Relaxed structures from a DFT study of interstitial B at the coincidence interface of RuAl(110) with Ti-terminated TiN(111)

They can include metastable forms and reference structures, such as a clean host or a free molecule. Learned potentials proposed many of the starting structures, and made any amorphous part.

A periodic cell (Al78BN63Ru78Ti84), relaxed in r2SCAN with the first 68 atoms held:
304
Lattice="-2.9827 8.4365 0 -17.8964 -4.2182 0 0.049 0.2962 22.4024" pbc="T T T"
N -12.57 -0.913 18.349
N -15.535 -0.338 18.343
N -14.607 4.693 18.337
N -14.542 -3.151 18.364
N -17.485 -2.55 18.403
N -9.612 -1.518 18.416
N -18.515 0.248 18.357
N -7.617 0.705 18.439
N -10.617 1.309 18.4
N -13.598 1.882 18.378
N -16.556 2.457 18.387
N -19.497 3.048 18.406
N -8.658 3.514 18.415
N -11.647 4.104 18.364
N -3.623 5.074 18.389
N -6.622 5.694 18.447
N -4.571 7.875 18.431
N -4.587 0.071 18.464
N -2.596 2.283 18.455
N -5.631 2.909 18.454
N -9.627 6.313 18.472
Ti -12.896 -2.577 19.523
Ti -15.791 -1.997 19.533
Ti -11.995 2.434 19.497
Ti -0.883 2.808 19.515
Ti -14.958 3.036 19.514
Ti -12.997 5.222 19.54
Ti -4.922 6.165 19.546
Ti -7.98 -0.923 19.558
Ti -10.929 -0.317 19.562
Ti -13.887 0.222 19.587
Ti -2.849 0.608 19.623
Ti -16.855 0.752 19.596
Ti -5.904 1.201 19.615
Ti -8.972 1.828 19.593
Ti -3.946 3.429 19.582
Ti -17.883 3.623 19.553
Ti -7.011 4.033 19.61
Ti -10.038 4.619 19.611
Ti -1.94 5.539 19.564
Ti -7.95 6.827 19.589
Ti -2.895 8.449 19.572
Ru -15.34 4.634 21.64
Ru -18.453 4.808 21.649
Ru -12.335 0.42 21.672
Ru -9.36 0.365 21.673
Ru -15.378 0.53 21.69
Ru -18.414 0.641 21.697
Ru -0.652 0.641 21.748
Ru -12.19 4.625 21.726
Ru -3.452 4.836 21.716
Ru -6.486 0.363 21.788
Ru -9.165 4.659 21.817
Ru -6.302 4.822 21.774
Al -10.859 -1.746 21.929
Al -13.932 -1.593 21.899
Al -17.003 -1.483 21.92
Ru -3.638 0.549 21.852
Al -13.752 2.548 21.922
Al -10.732 2.527 21.921
Al -16.845 2.63 21.941
Al -7.798 2.546 21.99
Al -4.996 2.647 22.024
Al -2.088 2.718 21.974
Al -19.919 2.755 21.967
Al -10.791 6.669 22.092
Al -4.99 6.977 22.1
Al -7.888 6.814 22.215
Al -16.952 -3.95 1.529
Ru -15.444 -1.878 1.531
Ru -12.421 -1.935 1.525
Al -16.935 0.248 1.498
Al -13.902 0.189 1.492
Al -10.905 0.156 1.508
Ru -15.396 2.31 1.539
Al -16.915 4.436 1.485
Al -13.885 4.381 1.504
Al -2.03 4.485 1.537
Ru -9.427 -1.962 1.602
Ru -18.442 -1.84 1.581
Al -7.956 0.173 1.602
Al -2.042 0.269 1.614
Ru -12.382 2.272 1.555
Ru -9.414 2.277 1.6
Ru -6.463 2.311 1.644
Ru -18.424 2.364 1.556
Ru -3.51 2.355 1.629
Al -10.883 4.365 1.6
Al -4.967 4.452 1.619
Ru -3.506 6.6 1.634
Al -5.019 0.217 1.676
Al -7.903 4.404 1.663
Ru -9.44 6.492 1.733
Ru -6.459 6.565 1.737
Al -13.919 -1.9 3.64
Ru -18.416 0.227 3.635
Ru -15.423 0.211 3.593
Ru -12.409 0.196 3.618
Ru -18.4 4.443 3.627
Ru -15.409 4.42 3.616
Al -16.92 -1.889 3.67
Al -10.932 -1.914 3.683
Ru -9.44 0.193 3.678
Ru -6.479 0.203 3.747
Ru -3.483 0.224 3.737
Ru -0.506 0.232 3.685
Al -19.89 2.339 3.715
Al -16.916 2.327 3.651
Al -13.912 2.308 3.654
Al -10.919 2.306 3.708
Al -2.003 2.333 3.73
Ru -12.426 4.407 3.668
Ru -9.438 4.412 3.735
Ru -6.453 4.431 3.748
Ru -3.483 4.446 3.7
Al -7.951 2.312 3.761
Al -4.975 2.325 3.772
Al -10.951 6.522 3.78
Al -7.953 6.537 3.832
Al -4.958 6.549 3.801
Ru -15.413 -1.911 5.748
Al -16.922 0.2 5.691
Al -13.944 0.214 5.651
Ru -15.434 2.321 5.749
Al -16.902 4.429 5.727
Ru -18.389 -1.918 5.811
Ru -12.423 -1.883 5.761
Ru -9.454 -1.883 5.838
Al -10.898 0.227 5.761
Al -7.988 0.224 5.849
Al -4.942 0.212 5.828
Al -1.974 0.2 5.824
Ru -18.394 2.308 5.795
Ru -12.441 2.334 5.777
Al -19.875 4.418 5.763
Al -13.93 4.438 5.752
Al -10.955 4.439 5.812
Al -4.958 4.421 5.841
Al -1.981 4.416 5.775
Ru -9.448 2.336 5.851
Ru -6.46 2.321 5.886
Ru -3.465 2.312 5.866
Al -7.962 4.435 5.854
Ru -6.45 6.531 5.896
Ru -3.459 6.524 5.859
Ru -9.456 6.552 5.894
Ru -12.479 0.254 7.74
Al -13.901 -1.914 7.82
Ru -15.434 0.185 7.756
Al -13.992 2.355 7.833
Al -16.859 -1.955 7.882
Al -10.949 -1.851 7.9
Ru -18.374 0.151 7.864
Ru -6.412 0.239 7.915
Ru -0.453 0.156 7.919
Al -16.918 2.299 7.883
Al -11.005 2.377 7.905
Ru -18.377 4.394 7.871
Ru -15.426 4.441 7.864
Ru -3.438 4.395 7.932
Ru -12.47 4.482 7.925
Ru -3.442 0.186 7.966
Ru -9.454 0.277 8.023
Al -19.846 2.271 7.963
Al -4.931 2.324 8.004
Al -1.942 2.263 7.975
Al -7.968 2.359 7.997
Ru -6.466 4.433 7.963
Ru -9.493 4.45 7.965
Al -7.958 6.536 8.012
Al -4.938 6.506 7.997
Al -10.954 6.587 7.989
Al -13.986 0.23 9.686
Al -16.852 0.07 9.809
Al -11.294 0.381 9.811
Al -19.745 4.332 9.937
Al -1.91 4.296 9.942
Al -16.852 4.39 9.886
Al -14.052 4.518 9.924
Al -1.848 0.094 9.991
Al -4.873 0.189 10.016
Al -7.605 0.363 9.966
Al -11.095 4.493 9.992
Al -8.066 4.463 9.975
Al -4.93 4.451 9.954
Ru -15.226 -1.942 10.056
Ru -12.411 -1.8 10.098
Ru -15.538 2.223 10.136
Ru -12.709 2.417 10.096
Ru -18.202 -2.03 10.163
Ru -9.49 -1.708 10.182
Ru -18.38 2.212 10.195
Ru -9.637 2.336 10.158
Ru -3.406 6.423 10.211
Ru -6.446 6.501 10.221
Ru -9.471 6.561 10.23
Ru -3.372 2.243 10.263
Ru -6.408 2.487 10.271
B -9.466 0.258 10.82
Ti -12.955 -2.587 12.303
Ti -16.008 -1.989 12.291
Ti -13.889 0.232 12.319
Ti -11.811 2.456 12.31
Ti -1.046 2.825 12.34
Ti -14.832 3.024 12.301
Ti -17.896 3.626 12.334
Ti -12.877 5.235 12.327
Ti -2.001 5.735 12.35
Ti -4.983 6.306 12.321
Ti -7.956 6.833 12.326
Ti -7.958 -1.008 12.353
Ti -10.908 -0.437 12.41
Ti -3.06 0.613 12.38
Ti -16.918 0.89 12.364
Ti -5.943 1.198 12.402
Ti -8.831 1.788 12.403
Ti -3.954 3.43 12.361
Ti -6.87 4.015 12.393
Ti -9.851 4.63 12.417
Ti -3.06 8.466 12.398
N -11.24 -2.101 13.483
N -14.272 -1.45 13.45
N -17.267 -0.819 13.482
N -12.222 0.757 13.457
N -1.369 1.17 13.512
N -15.217 1.362 13.466
N -18.216 1.981 13.525
N -10.192 2.952 13.543
N -13.182 3.546 13.494
N -2.34 4.008 13.507
N -16.211 4.145 13.46
N -5.28 4.599 13.524
N -19.244 4.773 13.46
N -8.241 5.171 13.531
N -11.228 5.758 13.5
N -6.287 -0.468 13.561
N -9.247 0.131 13.59
N -4.308 1.768 13.553
N -7.221 2.361 13.58
N -3.323 6.807 13.557
N -6.303 7.391 13.571
Ti -14.591 -3.135 14.643
Ti -17.564 -2.52 14.687
Ti -9.579 -1.554 14.716
Ti -12.578 -0.933 14.679
Ti -15.575 -0.321 14.666
Ti -18.569 0.301 14.701
Ti -10.578 1.286 14.711
Ti -13.545 1.861 14.656
Ti -2.642 2.297 14.721
Ti -16.535 2.491 14.677
Ti -19.527 3.115 14.707
Ti -11.562 4.098 14.727
Ti -14.574 4.698 14.673
Ti -3.64 5.134 14.717
Ti -6.619 5.709 14.724
Ti -9.584 6.298 14.722
Ti -4.631 7.931 14.748
Ti -4.638 0.082 14.772
Ti -7.609 0.677 14.759
Ti -5.603 2.898 14.762
Ti -8.573 3.496 14.76
N -12.909 -2.608 15.911
N -15.885 -2.004 15.922
N -10.926 -0.391 15.942
N -13.906 0.208 15.911
N -16.882 0.806 15.927
N -11.917 2.418 15.938
N -14.897 3.012 15.917
N -17.875 3.625 15.932
N -12.912 5.234 15.94
N -7.932 -0.992 15.986
N -2.971 0.623 15.993
N -5.947 1.225 16.011
N -8.929 1.826 15.986
N -0.977 2.823 15.955
N -3.962 3.431 15.984
N -6.944 4.043 15.999
N -9.926 4.643 15.979
N -1.971 5.637 15.957
N -4.958 6.249 15.986
N -7.936 6.849 16.003
N -2.965 8.452 15.96
Ti -14.216 -1.465 17.144
Ti -13.265 3.557 17.147
Ti -11.244 -2.058 17.176
Ti -17.207 -0.876 17.168
Ti -6.279 -0.452 17.244
Ti -9.282 0.165 17.218
Ti -12.263 0.76 17.185
Ti -1.291 1.14 17.228
Ti -15.223 1.345 17.19
Ti -18.197 1.921 17.198
Ti -7.271 2.358 17.243
Ti -10.272 2.965 17.195
Ti -2.313 3.941 17.208
Ti -16.233 4.161 17.158
Ti -5.303 4.566 17.237
Ti -19.195 4.758 17.194
Ti -11.266 5.781 17.228
Ti -3.269 6.755 17.213
Ti -6.264 7.377 17.247
Ti -4.269 1.753 17.271
Ti -8.296 5.193 17.255

A periodic cell (Al78BN63Ru78Ti84), relaxed in r2SCAN with the first 68 atoms held:
304
Lattice="-2.9827 8.4365 0 -17.8964 -4.2182 0 0.049 0.2962 22.4024" pbc="T T T"
N -12.57 -0.913 18.349
N -15.535 -0.338 18.343
N -14.607 4.693 18.337
N -14.542 -3.151 18.364
N -17.485 -2.55 18.403
N -9.612 -1.518 18.416
N -18.515 0.248 18.357
N -7.617 0.705 18.439
N -10.617 1.309 18.4
N -13.598 1.882 18.378
N -16.556 2.457 18.387
N -19.497 3.048 18.406
N -8.658 3.514 18.415
N -11.647 4.104 18.364
N -3.623 5.074 18.389
N -6.622 5.694 18.447
N -4.571 7.875 18.431
N -4.587 0.071 18.464
N -2.596 2.283 18.455
N -5.631 2.909 18.454
N -9.627 6.313 18.472
Ti -12.896 -2.577 19.523
Ti -15.791 -1.997 19.533
Ti -11.995 2.434 19.497
Ti -0.883 2.808 19.515
Ti -14.958 3.036 19.514
Ti -12.997 5.222 19.54
Ti -4.922 6.165 19.546
Ti -7.98 -0.923 19.558
Ti -10.929 -0.317 19.562
Ti -13.887 0.222 19.587
Ti -2.849 0.608 19.623
Ti -16.855 0.752 19.596
Ti -5.904 1.201 19.615
Ti -8.972 1.828 19.593
Ti -3.946 3.429 19.582
Ti -17.883 3.623 19.553
Ti -7.011 4.033 19.61
Ti -10.038 4.619 19.611
Ti -1.94 5.539 19.564
Ti -7.95 6.827 19.589
Ti -2.895 8.449 19.572
Ru -15.34 4.634 21.64
Ru -18.453 4.808 21.649
Ru -12.335 0.42 21.672
Ru -9.36 0.365 21.673
Ru -15.378 0.53 21.69
Ru -18.414 0.641 21.697
Ru -0.652 0.641 21.748
Ru -12.19 4.625 21.726
Ru -3.452 4.836 21.716
Ru -6.486 0.363 21.788
Ru -9.165 4.659 21.817
Ru -6.302 4.822 21.774
Al -10.859 -1.746 21.929
Al -13.932 -1.593 21.899
Al -17.003 -1.483 21.92
Ru -3.638 0.549 21.852
Al -13.752 2.548 21.922
Al -10.732 2.527 21.921
Al -16.845 2.63 21.941
Al -7.798 2.546 21.99
Al -4.996 2.647 22.024
Al -2.088 2.718 21.974
Al -19.919 2.755 21.967
Al -10.791 6.669 22.092
Al -4.99 6.977 22.1
Al -7.888 6.814 22.215
Al -16.953 -3.926 1.528
Ru -15.442 -1.852 1.529
Ru -12.416 -1.909 1.522
Al -13.899 0.21 1.481
Al -10.899 0.181 1.505
Al -16.935 0.27 1.502
Ru -15.392 2.335 1.536
Al -13.881 4.404 1.5
Al -16.911 4.46 1.482
Al -2.031 4.511 1.539
Ru -9.424 -1.934 1.599
Ru -18.443 -1.812 1.582
Al -7.951 0.202 1.601
Al -2.045 0.296 1.622
Ru -12.378 2.298 1.551
Ru -9.41 2.307 1.598
Ru -6.46 2.342 1.645
Ru -18.422 2.391 1.555
Ru -3.511 2.387 1.63
Al -10.88 4.391 1.594
Al -4.965 4.482 1.619
Ru -3.507 6.631 1.635
Al -5.012 0.248 1.678
Al -7.894 4.433 1.664
Ru -9.437 6.524 1.733
Ru -6.459 6.598 1.738
Al -13.907 -1.855 3.633
Ru -12.404 0.243 3.604
Ru -18.418 0.28 3.636
Ru -15.404 0.259 3.585
Al -16.905 2.374 3.645
Al -13.899 2.358 3.648
Ru -18.395 4.491 3.622
Ru -15.399 4.466 3.608
Al -10.924 -1.865 3.678
Al -16.912 -1.834 3.667
Ru -9.432 0.243 3.673
Ru -6.47 0.256 3.747
Ru -0.504 0.29 3.688
Al -19.891 2.394 3.712
Al -10.914 2.356 3.701
Al -2.009 2.389 3.735
Ru -12.417 4.455 3.66
Ru -9.436 4.465 3.725
Ru -3.485 4.503 3.706
Ru -3.489 0.282 3.755
Al -7.945 2.365 3.761
Al -4.973 2.38 3.779
Ru -6.444 4.486 3.755
Al -10.947 6.577 3.777
Al -7.949 6.594 3.834
Al -4.962 6.611 3.804
Ru -15.385 -1.839 5.738
Al -16.884 0.271 5.659
Al -13.901 0.279 5.659
Al -10.919 0.289 5.726
Ru -15.405 2.39 5.74
Al -16.887 4.493 5.716
Al -13.912 4.504 5.741
Ru -18.383 -1.833 5.799
Ru -12.408 -1.825 5.758
Ru -9.447 -1.813 5.836
Al -7.952 0.299 5.834
Al -1.977 0.287 5.833
Ru -18.381 2.375 5.777
Ru -12.424 2.404 5.774
Ru -9.449 2.408 5.844
Al -19.865 4.495 5.763
Al -10.947 4.512 5.804
Al -7.976 4.513 5.83
Al -2.012 4.498 5.797
Al -4.972 0.296 5.869
Ru -6.463 2.411 5.893
Ru -3.475 2.398 5.88
Al -4.934 4.508 5.871
Ru -9.459 6.628 5.894
Ru -6.457 6.619 5.904
Ru -3.463 6.611 5.857
Ru -15.389 0.277 7.737
Al -13.862 -1.813 7.826
Ru -18.321 0.253 7.795
Ru -12.418 0.341 7.776
Al -13.958 2.434 7.837
Al -16.824 -1.862 7.854
Al -10.933 -1.779 7.915
Ru -9.469 0.349 7.908
Ru -0.448 0.27 7.922
Al -19.823 2.381 7.92
Al -16.889 2.407 7.852
Al -10.98 2.471 7.92
Ru -18.343 4.498 7.855
Ru -15.395 4.527 7.853
Ru -6.509 4.537 7.926
Ru -12.453 4.555 7.909
Al -7.982 -1.758 8.002
Ru -6.465 0.337 7.996
Ru -3.447 0.32 7.985
Al -7.995 2.443 8.002
Al -4.963 2.423 8.025
Al -1.928 2.387 7.959
Ru -3.448 4.503 8.041
Ru -9.483 4.566 7.951
Al -4.952 6.621 7.989
Al -7.965 6.672 8.016
Al -13.924 0.346 9.688
Al -16.784 0.205 9.753
Al -11.02 0.474 9.842
Al -1.604 4.434 9.897
Al -19.696 4.492 9.913
Al -16.823 4.529 9.874
Al -14.034 4.589 9.926
Al -1.882 0.3 9.981
Al -8.016 0.401 9.983
Al -4.878 0.352 10.024
Al -5.251 4.492 9.963
Al -11.08 4.612 9.986
Al -8.075 4.599 9.995
Ru -18.135 -1.896 10.138
Ru -15.197 -1.807 10.054
Ru -12.361 -1.657 10.142
Ru -15.518 2.342 10.102
Ru -18.334 2.398 10.147
Ru -12.652 2.486 10.095
Ru -3.385 6.623 10.119
Ru -9.49 -1.693 10.24
Ru -9.616 2.519 10.196
Ru -3.338 2.518 10.229
Ru -9.479 6.728 10.235
Ru -6.45 6.663 10.215
Ru -6.539 2.425 10.279
B -3.428 4.751 10.9
Ti -12.94 -2.592 12.299
Ti -16.01 -2.008 12.29
Ti -7.937 -1.069 12.344
Ti -13.89 0.207 12.318
Ti -16.95 0.841 12.342
Ti -11.801 2.427 12.306
Ti -1.076 2.78 12.343
Ti -14.819 3.009 12.298
Ti -17.881 3.601 12.314
Ti -12.862 5.216 12.329
Ti -4.942 6.204 12.305
Ti -7.949 6.829 12.317
Ti -10.888 -0.474 12.355
Ti -3.079 0.577 12.422
Ti -5.993 1.168 12.399
Ti -8.858 1.816 12.383
Ti -6.911 3.996 12.421
Ti -9.846 4.611 12.423
Ti -2.025 5.643 12.41
Ti -3.047 8.424 12.364
Ti -4.01 3.386 12.469
N -14.269 -1.47 13.447
N -12.219 0.73 13.44
N -15.228 1.339 13.446
N -19.238 4.741 13.444
N -11.238 -2.098 13.479
N -17.276 -0.854 13.48
N -9.254 0.121 13.506
N -1.371 1.127 13.504
N -18.206 1.952 13.512
N -13.182 3.531 13.498
N -16.203 4.129 13.454
N -8.247 5.163 13.541
N -11.224 5.738 13.515
N -3.318 6.767 13.546
N -6.293 -0.486 13.575
N -4.335 1.709 13.585
N -7.25 2.344 13.591
N -10.199 2.942 13.553
N -2.347 3.951 13.569
N -5.306 4.564 13.573
N -6.297 7.356 13.563
Ti -14.587 -3.15 14.638
Ti -17.573 -2.557 14.673
Ti -9.578 -1.557 14.702
Ti -12.58 -0.943 14.672
Ti -15.576 -0.337 14.659
Ti -18.559 0.272 14.709
Ti -7.631 0.661 14.748
Ti -10.582 1.265 14.694
Ti -13.544 1.852 14.652
Ti -2.641 2.255 14.747
Ti -16.534 2.47 14.663
Ti -19.524 3.086 14.695
Ti -11.572 4.083 14.725
Ti -14.57 4.686 14.674
Ti -6.623 5.702 14.732
Ti -9.583 6.283 14.729
Ti -4.623 7.895 14.728
Ti -4.65 0.059 14.789
Ti -5.624 2.854 14.784
Ti -8.586 3.486 14.776
Ti -3.653 5.106 14.762
N -12.91 -2.615 15.906
N -15.886 -2.017 15.915
N -10.926 -0.398 15.935
N -13.908 0.198 15.906
N -16.881 0.794 15.922
N -11.918 2.406 15.934
N -14.899 3.003 15.911
N -17.874 3.612 15.924
N -12.913 5.228 15.938
N -7.939 -1 15.984
N -2.971 0.599 15.997
N -5.958 1.206 16.019
N -8.936 1.811 15.982
N -0.975 2.803 15.957
N -3.969 3.409 16
N -6.95 4.031 16.006
N -9.932 4.635 15.984
N -1.968 5.623 15.962
N -4.96 6.237 15.996
N -7.941 6.829 16.013
N -2.962 8.433 15.955
Ti -14.213 -1.471 17.144
Ti -13.268 3.553 17.148
Ti -11.243 -2.061 17.171
Ti -17.203 -0.885 17.165
Ti -6.283 -0.456 17.239
Ti -9.285 0.161 17.216
Ti -12.264 0.755 17.183
Ti -1.289 1.131 17.23
Ti -15.225 1.34 17.186
Ti -18.198 1.918 17.198
Ti -7.277 2.35 17.248
Ti -10.277 2.958 17.191
Ti -2.312 3.934 17.215
Ti -16.232 4.157 17.154
Ti -5.308 4.558 17.245
Ti -19.192 4.752 17.19
Ti -11.27 5.777 17.225
Ti -3.268 6.752 17.215
Ti -6.262 7.371 17.248
Ti -4.27 1.75 17.282
Ti -8.298 5.189 17.262

A periodic cell (Al78BN63Ru78Ti84), relaxed in r2SCAN with the first 68 atoms held:
304
Lattice="-2.9827 8.4365 0 -17.8964 -4.2182 0 0.049 0.2962 22.4024" pbc="T T T"
N -12.57 -0.913 18.349
N -15.535 -0.338 18.343
N -14.607 4.693 18.337
N -14.542 -3.151 18.364
N -17.485 -2.55 18.403
N -9.612 -1.518 18.416
N -18.515 0.248 18.357
N -7.617 0.705 18.439
N -10.617 1.309 18.4
N -13.598 1.882 18.378
N -16.556 2.457 18.387
N -19.497 3.048 18.406
N -8.658 3.514 18.415
N -11.647 4.104 18.364
N -3.623 5.074 18.389
N -6.622 5.694 18.447
N -4.571 7.875 18.431
N -4.587 0.071 18.464
N -2.596 2.283 18.455
N -5.631 2.909 18.454
N -9.627 6.313 18.472
Ti -12.896 -2.577 19.523
Ti -15.791 -1.997 19.533
Ti -11.995 2.434 19.497
Ti -0.883 2.808 19.515
Ti -14.958 3.036 19.514
Ti -12.997 5.222 19.54
Ti -4.922 6.165 19.546
Ti -7.98 -0.923 19.558
Ti -10.929 -0.317 19.562
Ti -13.887 0.222 19.587
Ti -2.849 0.608 19.623
Ti -16.855 0.752 19.596
Ti -5.904 1.201 19.615
Ti -8.972 1.828 19.593
Ti -3.946 3.429 19.582
Ti -17.883 3.623 19.553
Ti -7.011 4.033 19.61
Ti -10.038 4.619 19.611
Ti -1.94 5.539 19.564
Ti -7.95 6.827 19.589
Ti -2.895 8.449 19.572
Ru -15.34 4.634 21.64
Ru -18.453 4.808 21.649
Ru -12.335 0.42 21.672
Ru -9.36 0.365 21.673
Ru -15.378 0.53 21.69
Ru -18.414 0.641 21.697
Ru -0.652 0.641 21.748
Ru -12.19 4.625 21.726
Ru -3.452 4.836 21.716
Ru -6.486 0.363 21.788
Ru -9.165 4.659 21.817
Ru -6.302 4.822 21.774
Al -10.859 -1.746 21.929
Al -13.932 -1.593 21.899
Al -17.003 -1.483 21.92
Ru -3.638 0.549 21.852
Al -13.752 2.548 21.922
Al -10.732 2.527 21.921
Al -16.845 2.63 21.941
Al -7.798 2.546 21.99
Al -4.996 2.647 22.024
Al -2.088 2.718 21.974
Al -19.919 2.755 21.967
Al -10.791 6.669 22.092
Al -4.99 6.977 22.1
Al -7.888 6.814 22.215
Al -16.964 -3.967 1.527
Ru -12.434 -1.951 1.52
Ru -15.459 -1.895 1.527
Al -10.912 0.142 1.504
Al -16.948 0.232 1.502
Al -13.924 0.175 1.479
Ru -15.409 2.294 1.536
Al -16.929 4.421 1.483
Al -13.899 4.367 1.499
Al -2.043 4.468 1.543
Ru -9.435 -1.98 1.6
Ru -18.454 -1.858 1.585
Al -7.962 0.158 1.598
Al -2.059 0.252 1.626
Ru -18.436 2.345 1.558
Ru -12.393 2.257 1.55
Ru -9.42 2.262 1.597
Ru -6.469 2.293 1.645
Ru -3.519 2.337 1.634
Al -10.89 4.351 1.598
Al -4.978 4.435 1.627
Ru -3.518 6.581 1.638
Al -5.025 0.201 1.678
Al -7.91 4.389 1.668
Ru -9.446 6.475 1.734
Ru -6.468 6.546 1.741
Al -13.95 -1.935 3.632
Ru -18.44 0.193 3.643
Ru -15.446 0.18 3.594
Ru -12.449 0.166 3.59
Al -13.942 2.28 3.645
Ru -18.425 4.408 3.625
Ru -15.435 4.391 3.609
Al -16.939 -1.922 3.672
Al -10.957 -1.943 3.67
Ru -9.452 0.162 3.666
Ru -6.489 0.17 3.749
Ru -0.525 0.198 3.685
Al -19.911 2.302 3.72
Al -16.937 2.293 3.654
Al -10.943 2.274 3.694
Al -2.027 2.297 3.741
Ru -12.447 4.377 3.659
Ru -9.457 4.38 3.737
Ru -3.504 4.411 3.714
Ru -3.516 0.189 3.76
Al -7.964 2.28 3.761
Al -4.997 2.292 3.783
Ru -6.471 4.396 3.762
Al -10.965 6.491 3.776
Al -7.971 6.501 3.841
Al -4.982 6.514 3.811
Ru -12.467 -1.938 5.744
Al -16.944 0.156 5.694
Al -13.968 0.169 5.656
Al -10.992 0.18 5.676
Al -16.938 4.377 5.721
Al -13.964 4.397 5.737
Ru -18.411 -1.962 5.816
Ru -15.44 -1.956 5.752
Ru -9.492 -1.919 5.816
Al -7.961 0.176 5.841
Al -1.986 0.153 5.813
Ru -18.424 2.256 5.8
Ru -15.46 2.276 5.75
Ru -12.483 2.297 5.758
Ru -9.487 2.293 5.831
Al -19.9 4.37 5.767
Al -10.986 4.402 5.807
Al -2.017 4.36 5.797
Al -5.029 0.162 5.901
Ru -3.504 2.25 5.883
Ru -6.494 2.269 5.904
Al -7.992 4.389 5.866
Al -4.988 4.37 5.863
Ru -9.486 6.508 5.904
Ru -6.481 6.488 5.913
Ru -3.485 6.471 5.867
Ru -12.499 0.206 7.741
Al -13.926 -1.96 7.819
Ru -15.465 0.129 7.768
Ru -9.574 0.216 7.812
Al -14.024 2.29 7.839
Al -16.89 -2.016 7.892
Al -11.003 -1.935 7.87
Ru -18.393 0.099 7.872
Ru -3.444 0.124 7.943
Ru -0.486 0.089 7.922
Al -16.944 2.242 7.89
Al -11.056 2.344 7.883
Ru -18.406 4.337 7.872
Ru -15.467 4.381 7.852
Ru -12.521 4.413 7.897
Al -19.879 2.203 7.97
Al -4.985 2.233 8.028
Al -1.961 2.215 7.973
Al -8.049 2.297 7.983
Ru -6.513 4.347 7.992
Ru -3.485 4.319 7.968
Ru -9.533 4.418 7.974
Al -4.971 6.419 8.01
Al -11.034 6.526 7.97
Al -7.987 6.486 8.016
Ru -6.522 0.172 8.134
Al -13.991 0.166 9.687
Al -16.878 0 9.834
Al -11.143 0.307 9.777
Al -8.444 0.275 9.909
Al -19.775 4.255 9.936
Al -16.866 4.341 9.886
Al -1.905 4.263 9.947
Al -14.083 4.422 9.914
Al -1.852 0.017 10.008
Al -4.635 0.157 10.029
Al -5.04 4.296 9.988
Al -11.178 4.444 9.986
Al -8.086 4.362 10
Ru -15.247 -2.008 10.054
Ru -12.414 -1.823 10.085
Ru -12.717 2.317 10.089
Ru -18.234 -2.106 10.179
Ru -9.59 -1.891 10.176
Ru -18.397 2.162 10.192
Ru -15.562 2.166 10.155
Ru -6.576 2.187 10.237
Ru -9.748 2.37 10.168
Ru -3.448 6.322 10.219
Ru -6.472 6.398 10.229
Ru -9.544 6.52 10.187
Ru -3.36 2.25 10.271
B -6.572 0.053 10.746
Ti -12.945 -2.579 12.292
Ti -15.995 -1.985 12.293
Ti -10.843 -0.427 12.34
Ti -13.878 0.24 12.316
Ti -11.799 2.448 12.294
Ti -1.02 2.839 12.349
Ti -14.826 3.021 12.308
Ti -17.892 3.632 12.341
Ti -12.86 5.238 12.313
Ti -1.994 5.742 12.345
Ti -4.977 6.306 12.32
Ti -7.963 6.884 12.326
Ti -7.903 -1.011 12.383
Ti -3.017 0.629 12.413
Ti -16.901 0.905 12.371
Ti -8.82 1.876 12.363
Ti -3.921 3.458 12.381
Ti -6.863 4.057 12.432
Ti -9.85 4.655 12.391
Ti -3.054 8.47 12.401
Ti -5.888 1.266 12.479
N -14.258 -1.444 13.443
N -12.198 0.751 13.432
N -16.253 -3.656 13.462
N -11.23 -2.07 13.459
N -17.251 -0.809 13.486
N -9.22 0.167 13.484
N -1.347 1.182 13.528
N -15.202 1.366 13.473
N -18.207 1.988 13.529
N -10.18 2.969 13.536
N -13.175 3.547 13.494
N -2.316 4.02 13.52
N -16.202 4.154 13.456
N -5.267 4.615 13.541
N -8.236 5.2 13.522
N -11.212 5.76 13.5
N -6.266 -0.435 13.596
N -4.254 1.792 13.591
N -7.226 2.392 13.591
N -3.314 6.815 13.561
N -6.296 7.408 13.574
Ti -14.576 -3.128 14.643
Ti -17.55 -2.514 14.69
Ti -9.567 -1.531 14.693
Ti -12.565 -0.922 14.663
Ti -15.56 -0.316 14.667
Ti -18.554 0.314 14.707
Ti -10.555 1.279 14.679
Ti -13.532 1.87 14.655
Ti -2.624 2.311 14.741
Ti -16.525 2.5 14.68
Ti -19.515 3.121 14.71
Ti -11.56 4.112 14.712
Ti -14.56 4.709 14.664
Ti -3.632 5.143 14.721
Ti -6.609 5.728 14.728
Ti -9.572 6.308 14.731
Ti -4.624 0.097 14.798
Ti -7.607 0.701 14.754
Ti -5.592 2.916 14.78
Ti -8.562 3.516 14.762
Ti -4.619 7.935 14.757
N -12.899 -2.6 15.903
N -15.874 -2 15.923
N -10.916 -0.382 15.927
N -13.894 0.211 15.908
N -16.872 0.812 15.929
N -11.905 2.421 15.927
N -14.886 3.02 15.913
N -17.868 3.63 15.932
N -12.904 5.242 15.93
N -7.931 -0.98 15.979
N -2.959 0.629 16.004
N -5.942 1.237 16.02
N -8.928 1.834 15.978
N -0.962 2.83 15.963
N -3.952 3.442 15.994
N -6.942 4.054 16.004
N -9.924 4.652 15.976
N -1.961 5.644 15.961
N -4.951 6.256 15.993
N -7.932 6.856 16.009
N -2.957 8.456 15.963
Ti -14.209 -1.463 17.144
Ti -13.264 3.561 17.149
Ti -11.237 -2.053 17.164
Ti -17.201 -0.873 17.17
Ti -6.282 -0.447 17.244
Ti -9.28 0.168 17.214
Ti -12.257 0.761 17.18
Ti -1.286 1.142 17.233
Ti -15.218 1.347 17.188
Ti -18.193 1.924 17.201
Ti -7.27 2.359 17.245
Ti -10.272 2.965 17.186
Ti -2.308 3.946 17.212
Ti -16.227 4.165 17.154
Ti -5.302 4.569 17.24
Ti -19.19 4.761 17.195
Ti -11.267 5.784 17.223
Ti -3.265 6.757 17.216
Ti -4.265 1.759 17.279
Ti -8.295 5.198 17.259
Ti -6.261 7.38 17.253
